Relaxed structures: Cd0.25Mg0.75Se0.6875Te0.3125/Hg0.25Mg0.75Se on Hg0.25Mg0.75Se(001)

Each layer is strained to the substrate's lattice, and an alloy is one quasirandom cell.

Bulk Cd0.25Mg0.75Se0.6875Te0.3125, strained in its (001) plane (4 Cd, 12 Mg, 11 Se and 5 Te atoms), relaxed in r2SCAN+rVV10:
32
Lattice="8.4726 0 0 0 8.4726 0 0 0 12.6144" pbc="T T T"
Mg 4.341 4.132 0.812
Mg 4.235 0.09 0.919
Mg 8.333 4.26 0.934
Cd 0.02 8.458 0.996
Se 2.205 0.002 2.495
Se 6.288 0.007 2.491
Te 2.136 4.211 2.457
Se 6.303 4.228 2.483
Mg 6.35 2.114 3.974
Mg 2.145 6.449 4.033
Mg 6.301 6.358 3.973
Mg 2.148 1.997 4.07
Se 8.468 2.071 5.433
Se 8.458 6.388 5.422
Se 4.263 2.083 5.514
Se 4.231 6.402 5.526
Mg 4.125 4.236 6.901
Cd 0.08 4.224 6.969
Mg 4.234 0.018 7.051
Cd 0.001 8.471 7.083
Se 2.185 0.025 8.613
Se 6.287 0.001 8.569
Se 2.193 4.189 8.586
Te 6.291 4.267 8.579
Mg 2.146 6.331 10.008
Mg 2.26 2.116 10.152
Mg 6.327 6.507 10.161
Cd 6.264 2.04 10.261
Te 0.066 2.134 11.836
Te 0.029 6.345 11.786
Se 4.174 2.078 11.892
Te 4.201 6.382 11.852

A superlattice of the two layers (5 Cd, 7 Hg, 36 Mg, 42 Se and 6 Te atoms), relaxed in r2SCAN:
96
Lattice="8.4726 0 0 0 8.4726 0 0 0 36.8563" pbc="T T T"
Mg 4.267 0 0.912
Mg 4.369 4.227 0.856
Mg 8.344 4.232 0.86
Cd 8.435 8.469 0.943
Te 2.122 4.235 2.421
Se 2.177 8.468 2.414
Se 6.354 4.236 2.49
Se 6.285 8.467 2.515
Mg 2.142 1.995 4.002
Mg 6.331 2.118 3.972
Mg 6.337 6.349 3.987
Mg 2.133 6.472 4.012
Se 0.004 2.074 5.406
Se 0.006 6.393 5.439
Se 4.232 2.078 5.493
Se 4.228 6.39 5.498
Mg 4.106 4.231 6.896
Mg 4.23 0.001 7.023
Cd 0.086 4.214 6.974
Cd 0.007 0.018 7.086
Se 2.198 0.022 8.613
Se 6.279 0.002 8.56
Se 2.195 4.201 8.605
Te 6.281 4.262 8.576
Mg 2.154 6.346 10.04
Mg 2.265 2.111 10.149
Mg 6.333 6.508 10.156
Cd 6.263 2.036 10.275
Te 0.076 2.125 11.848
Te 0.027 6.344 11.805
Se 4.164 2.068 11.907
Te 4.214 6.404 11.871
Mg 4.329 4.132 13.416
Mg 4.205 0.099 13.581
Mg 8.35 4.249 13.566
Cd 0.035 8.456 13.645
Se 6.281 0.014 15.126
Te 2.147 4.226 15.101
Se 6.295 4.219 15.078
Se 2.196 0.01 15.205
Mg 6.324 2.124 16.599
Mg 6.299 6.347 16.567
Mg 2.152 6.435 16.736
Mg 2.135 2.038 16.758
Se 8.421 2.185 18.089
Se 8.416 6.286 18.053
Se 4.28 2.112 18.18
Se 4.28 6.359 18.178
Mg 4.285 0 19.642
Mg 4.271 4.235 19.646
Mg 8.429 4.245 19.633
Hg 8.383 8.459 19.621
Se 2.11 4.239 21.037
Se 2.155 8.47 21.083
Se 6.357 4.234 21.165
Se 6.271 0.003 21.256
Hg 2.121 2.13 22.692
Mg 6.36 2.144 22.672
Hg 2.127 6.343 22.699
Mg 6.359 6.329 22.657
Se 4.314 2.123 24.235
Se 8.402 2.122 24.235
Se 4.325 6.349 24.224
Se 8.396 6.352 24.219
Mg 4.257 4.24 25.682
Mg 8.452 4.242 25.689
Mg 4.26 8.469 25.68
Mg 8.455 8.468 25.684
Se 2.125 4.323 27.099
Se 2.124 8.4 27.112
Se 6.349 4.236 27.181
Se 6.356 8.465 27.188
Hg 2.145 2.131 28.648
Mg 6.346 2.116 28.635
Mg 6.339 6.348 28.656
Mg 2.132 6.355 28.677
Se 8.465 6.267 30.102
Se 4.321 2.119 30.216
Se 8.408 2.19 30.161
Se 4.242 6.349 30.157
Mg 4.243 8.454 31.638
Mg 8.452 4.25 31.697
Mg 4.274 4.251 31.66
Hg 8.436 8.449 31.658
Se 2.138 4.238 33.087
Se 6.351 4.24 33.189
Se 2.172 8.464 33.157
Se 6.259 8.459 33.225
Mg 6.34 2.114 34.653
Mg 6.351 6.349 34.668
Hg 2.132 2.14 34.753
Hg 2.158 6.325 34.771
Se 8.371 2.144 36.224
Se 8.385 6.321 36.228
Se 4.347 2.1 36.277
Se 4.36 6.363 36.29
